Relaxed crystal structures

NaHoGa4 (P-6m2), relaxed in r2SCAN:
{"group": "P-6m2", "cell": {"a": 4.369, "c": 7.049}, "sites": [["Na", "1a", 0, 0, 0], ["Ho", "1b", 0, 0, 0.5], ["Ga", "2h", "1/3", "2/3", 0.1978], ["Ga", "2i", "2/3", "1/3", 0.2915]]}

LiMgGa4 (P-6m2), relaxed in r2SCAN:
{"group": "P-6m2", "cell": {"a": 4.215, "c": 6.912}, "sites": [["Li", "1a", 0, 0, 0], ["Mg", "1b", 0, 0, 0.5], ["Ga", "2h", "1/3", "2/3", 0.188], ["Ga", "2i", "2/3", "1/3", 0.2996]]}

Zn2Ga (P-6m2), relaxed in r2SCAN:
{"group": "P-6m2", "cell": {"a": 2.708, "c": 14.638}, "sites": [["Zn", "1a", 0, 0, 0], ["Zn", "1b", 0, 0, 0.5], ["Ga", "2h", "1/3", "2/3", 0.1744], ["Zn", "2i", "2/3", "1/3", 0.3441]]}

LiCdGa4 (P-6m2), relaxed in r2SCAN:
{"group": "P-6m2", "cell": {"a": 4.25, "c": 7.133}, "sites": [["Li", "1a", 0, 0, 0], ["Cd", "1b", 0, 0, 0.5], ["Ga", "2h", "1/3", "2/3", 0.1836], ["Ga", "2i", "2/3", "1/3", 0.291]]}

GaAl2 (P-6m2), relaxed in r2SCAN:
{"group": "P-6m2", "cell": {"a": 2.855, "c": 13.871}, "sites": [["Al", "1a", 0, 0, 0], ["Al", "1b", 0, 0, 0.5], ["Ga", "2h", "1/3", "2/3", 0.1701], ["Al", "2i", "2/3", "1/3", 0.3356]]}

MgZnGa (P-6m2), relaxed in r2SCAN:
{"group": "P-6m2", "cell": {"a": 4.288, "c": 6.597}, "sites": [["Mg", "1a", 0, 0, 0], ["Mg", "1b", 0, 0, 0.5], ["Ga", "2h", "1/3", "2/3", 0.2142], ["Zn", "2i", "2/3", "1/3", 0.2895]]}

Ag2Ga (P-6m2), relaxed in r2SCAN:
{"group": "P-6m2", "cell": {"a": 2.934, "c": 13.754}, "sites": [["Ag", "1a", 0, 0, 0], ["Ag", "1b", 0, 0, 0.5], ["Ga", "2h", "1/3", "2/3", 0.1649], ["Ag", "2i", "2/3", "1/3", 0.3282]]}

NaLiGa4 (P6/mmm), relaxed in r2SCAN:
{"group": "P6/mmm", "cell": {"a": 4.336, "c": 7.034}, "sites": [["Na", "1a", 0, 0, 0], ["Li", "1b", 0, 0, 0.5], ["Ga", "4h", "1/3", "2/3", 0.2912]]}

NaMgGa4 (P-6m2), relaxed in r2SCAN:
{"group": "P-6m2", "cell": {"a": 4.305, "c": 7.114}, "sites": [["Na", "1a", 0, 0, 0], ["Mg", "1b", 0, 0, 0.5], ["Ga", "2h", "1/3", "2/3", 0.2025], ["Ga", "2i", "2/3", "1/3", 0.3061]]}

LiYbGa4 (P-6m2), relaxed in r2SCAN:
{"group": "P-6m2", "cell": {"a": 4.302, "c": 6.857}, "sites": [["Yb", "1a", 0, 0, 0], ["Li", "1b", 0, 0, 0.5], ["Ga", "2h", "1/3", "2/3", 0.2228], ["Ga", "2i", "2/3", "1/3", 0.3065]]}
